Relaxed structures: Fm-3m MnSe(100) on I4/mmm Ca2ZnN2(001)

2 cells of MnSe(100) on 5 of Ca2ZnN2(001), with [011] along [2-10]; the film is strained by +4.4% and +4.3% in the plane and −2.1% along its normal. The learned potential PET-MAD placed the film on the substrate, for up to three pairs of terminations. DFT then relaxed up to 6 Å on each side of the interface, with the rest of the substrate held and the rest of the film rigid, and the same atoms of each slab alone.

The interface (40 Ca, 36 Mn, 40 N, 36 Se and 20 Zn atoms), relaxed in r2SCAN+rVV10:
172
Lattice="3.5633 7.1265 0 -7.1265 3.5633 0 0 0 60.48" pbc="T T F"
Ca 0.001 0.002 6.556
Ca -3.562 3.565 6.556
Ca 0.001 3.565 6.556
Ca -3.562 7.128 6.556
Ca 0.001 7.128 6.556
N -1.784 1.784 6.798
N -5.347 5.347 6.798
N -1.784 5.347 6.798
N 1.78 5.347 6.798
N -1.784 8.911 6.798
Zn -1.78 1.784 8.624
Zn -5.344 5.347 8.624
Zn -1.78 5.347 8.624
Zn 1.783 5.347 8.624
Zn -1.78 8.91 8.624
N -1.779 1.78 10.444
N -5.343 5.343 10.444
N -1.779 5.343 10.444
N 1.784 5.343 10.444
N -1.779 8.906 10.444
Ca 0 -0.001 10.647
Ca -3.563 3.562 10.647
Ca 0 3.562 10.647
Ca -3.563 7.126 10.647
Ca 0 7.126 10.647
Ca -1.782 1.782 12.813
Ca -5.345 5.345 12.813
Ca -1.782 5.345 12.813
Ca 1.782 5.345 12.813
Ca -1.782 8.908 12.813
N 0 0 13.026
N -3.563 3.563 13.026
N 0 3.563 13.026
N -3.563 7.127 13.026
N 0 7.127 13.026
Zn 0 0 14.852
Zn -3.563 3.563 14.852
Zn 0 3.563 14.852
Zn -3.563 7.127 14.852
Zn 0 7.127 14.852
N 0 0 16.679
N -3.563 3.563 16.679
N 0 3.563 16.679
N -3.563 7.127 16.679
N 0 7.127 16.679
Ca -1.782 1.782 16.891
Ca -5.345 5.345 16.891
Ca -1.782 5.345 16.891
Ca 1.782 5.345 16.891
Ca -1.782 8.908 16.891
Ca 0 0 19.078
Ca -3.563 3.563 19.078
Ca 0 3.563 19.078
Ca -3.563 7.127 19.078
Ca 0 7.127 19.078
N -1.782 1.782 19.291
N -5.345 5.345 19.291
N -1.782 5.345 19.291
N 1.782 5.345 19.291
N -1.782 8.908 19.291
Zn -1.782 1.782 21.117
Zn -5.345 5.345 21.117
Zn -1.782 5.345 21.117
Zn 1.782 5.345 21.117
Zn -1.782 8.908 21.117
N -1.782 1.782 22.944
N -5.345 5.345 22.944
N -1.782 5.345 22.944
N 1.782 5.345 22.944
N -1.782 8.908 22.944
Ca 0 0 23.156
Ca -3.563 3.563 23.156
Ca 0 3.563 23.156
Ca -3.563 7.127 23.156
Ca 0 7.127 23.156
Ca -1.781 1.783 25.319
Ca -5.355 5.34 25.35
Ca 1.777 5.356 25.346
Ca -1.773 8.915 25.348
Ca -1.772 5.335 25.351
N -7.122 3.562 25.499
N -3.567 3.566 25.52
N 0.003 3.567 25.51
N -0.002 7.123 25.487
N -3.561 7.126 25.804
Zn 0.002 0.004 27.317
Zn -3.574 3.584 27.341
Zn 0.027 3.575 27.331
Zn -0.011 7.123 27.303
Zn -3.553 7.114 27.627
N 0.036 3.57 29.142
N -0.018 7.145 29.107
N 3.556 7.121 29.125
N -3.553 3.59 29.157
Ca -1.799 1.816 29.439
Ca -1.712 5.233 29.537
Ca -5.448 5.292 29.493
Ca 1.741 5.484 29.455
N -3.545 7.132 29.523
Ca -1.674 8.947 29.47
Mn -3.564 7.249 31.451
Se -1.776 3.654 32.382
Se 2.53 5.912 32.406
Se -1.088 7.752 32.39
Se -5.367 5.457 32.471
Mn -4.241 3.168 32.744
Mn -0.676 1.331 32.827
Mn 0.055 5.497 32.804
Mn -0.675 7.709 35.147
Mn -4.121 9.24 35.098
Se -1.526 1.232 35.201
Se -4.999 3.13 35.199
Mn -2.209 3.973 35.166
Se 0.395 4.765 35.214
Mn -5.61 5.837 35.154
Se -3.121 6.638 35.228
Mn -1.387 1.297 37.806
Mn -4.951 3.078 37.806
Se -2.278 3.969 37.806
Mn 0.394 4.86 37.806
Se -5.841 5.751 37.806
Mn -3.169 6.642 37.806
Se -0.497 7.532 37.806
Se -4.06 9.314 37.806
Se -1.392 1.299 40.449
Se -4.955 3.08 40.449
Mn -2.282 3.971 40.449
Se 0.39 4.862 40.449
Mn -5.846 5.753 40.449
Se -3.173 6.644 40.449
Mn -0.501 7.535 40.449
Mn -4.064 9.316 40.449
Mn -1.396 1.301 43.092
Mn -4.959 3.083 43.092
Se -2.287 3.974 43.092
Mn 0.386 4.864 43.092
Se -5.85 5.755 43.092
Mn -3.177 6.646 43.092
Se -0.505 7.537 43.092
Se -4.068 9.318 43.092
Se -1.4 1.303 45.734
Se -4.963 3.085 45.734
Mn -2.291 3.976 45.734
Se 0.382 4.867 45.734
Mn -5.854 5.757 45.734
Se -3.182 6.648 45.734
Mn -0.509 7.539 45.734
Mn -4.073 9.32 45.734
Mn -1.404 1.305 48.377
Mn -4.968 3.087 48.377
Se -2.295 3.978 48.377
Mn 0.377 4.869 48.377
Se -5.859 5.759 48.377
Mn -3.186 6.65 48.377
Se -0.514 7.541 48.377
Se -4.077 9.323 48.377
Se -1.405 1.302 51.022
Se -4.968 3.084 51.022
Se 0.377 4.865 51.022
Se -3.186 6.647 51.022
Mn -2.292 3.982 51.114
Mn -5.856 5.764 51.114
Mn -0.511 7.545 51.114
Mn -4.074 9.328 51.114
Mn -1.4 1.323 53.614
Mn -4.964 3.102 53.614
Mn 0.381 4.886 53.614
Mn -3.183 6.665 53.614
Se -2.296 3.979 53.811
Se -5.859 5.76 53.812
Se -0.514 7.542 53.811
Se -4.077 9.323 53.812

The strained slab of Fm-3m MnSe(100) alone (36 Mn and 36 Se atoms), relaxed in r2SCAN+rVV10:
72
Lattice="3.5633 7.1265 0 -7.1265 3.5633 0 0 0 34.56" pbc="T T F"
Se -2.271 3.99 6.613
Se -5.835 5.771 6.612
Se -0.49 7.553 6.612
Se -4.053 9.335 6.613
Mn -1.333 1.301 6.831
Mn -4.896 3.083 6.831
Mn 0.449 4.865 6.831
Mn -3.115 6.646 6.831
Mn -2.302 4.009 9.268
Mn -5.866 5.791 9.268
Mn -0.521 7.572 9.268
Mn -4.084 9.354 9.268
Se -1.397 1.326 9.375
Se -4.96 3.108 9.375
Se 0.385 4.889 9.375
Se -3.178 6.671 9.375
Mn -1.379 1.317 11.993
Mn -4.942 3.099 11.993
Se -2.269 3.99 11.993
Mn 0.403 4.881 11.993
Se -5.833 5.771 11.993
Mn -3.16 6.662 11.993
Se -0.488 7.553 11.993
Se -4.051 9.335 11.993
Se -1.383 1.32 14.636
Se -4.946 3.101 14.636
Mn -2.274 3.992 14.636
Se 0.399 4.883 14.636
Mn -5.837 5.774 14.636
Se -3.164 6.664 14.636
Mn -0.492 7.555 14.636
Mn -4.055 9.337 14.636
Mn -1.387 1.322 17.279
Mn -4.95 3.103 17.279
Se -2.278 3.994 17.279
Mn 0.395 4.885 17.279
Se -5.841 5.776 17.279
Mn -3.169 6.666 17.279
Se -0.496 7.557 17.279
Se -4.059 9.339 17.279
Se -1.391 1.324 19.922
Se -4.955 3.105 19.922
Mn -2.282 3.996 19.922
Se 0.39 4.887 19.922
Mn -5.845 5.778 19.922
Se -3.173 6.669 19.922
Mn -0.5 7.56 19.922
Mn -4.064 9.341 19.922
Mn -1.396 1.326 22.565
Mn -4.959 3.108 22.565
Se -2.286 3.998 22.565
Mn 0.386 4.889 22.565
Se -5.85 5.78 22.565
Mn -3.177 6.671 22.565
Se -0.505 7.562 22.565
Se -4.068 9.343 22.565
Se -1.396 1.323 25.209
Se -4.959 3.105 25.209
Se 0.386 4.886 25.209
Se -3.177 6.668 25.209
Mn -2.284 4.003 25.301
Mn -5.847 5.785 25.301
Mn -0.502 7.566 25.301
Mn -4.065 9.348 25.301
Mn -1.391 1.343 27.801
Mn -4.956 3.123 27.801
Mn 0.39 4.906 27.801
Mn -3.174 6.686 27.801
Se -2.287 3.999 27.999
Se -5.85 5.781 27.999
Se -0.505 7.563 27.999
Se -4.069 9.344 27.999
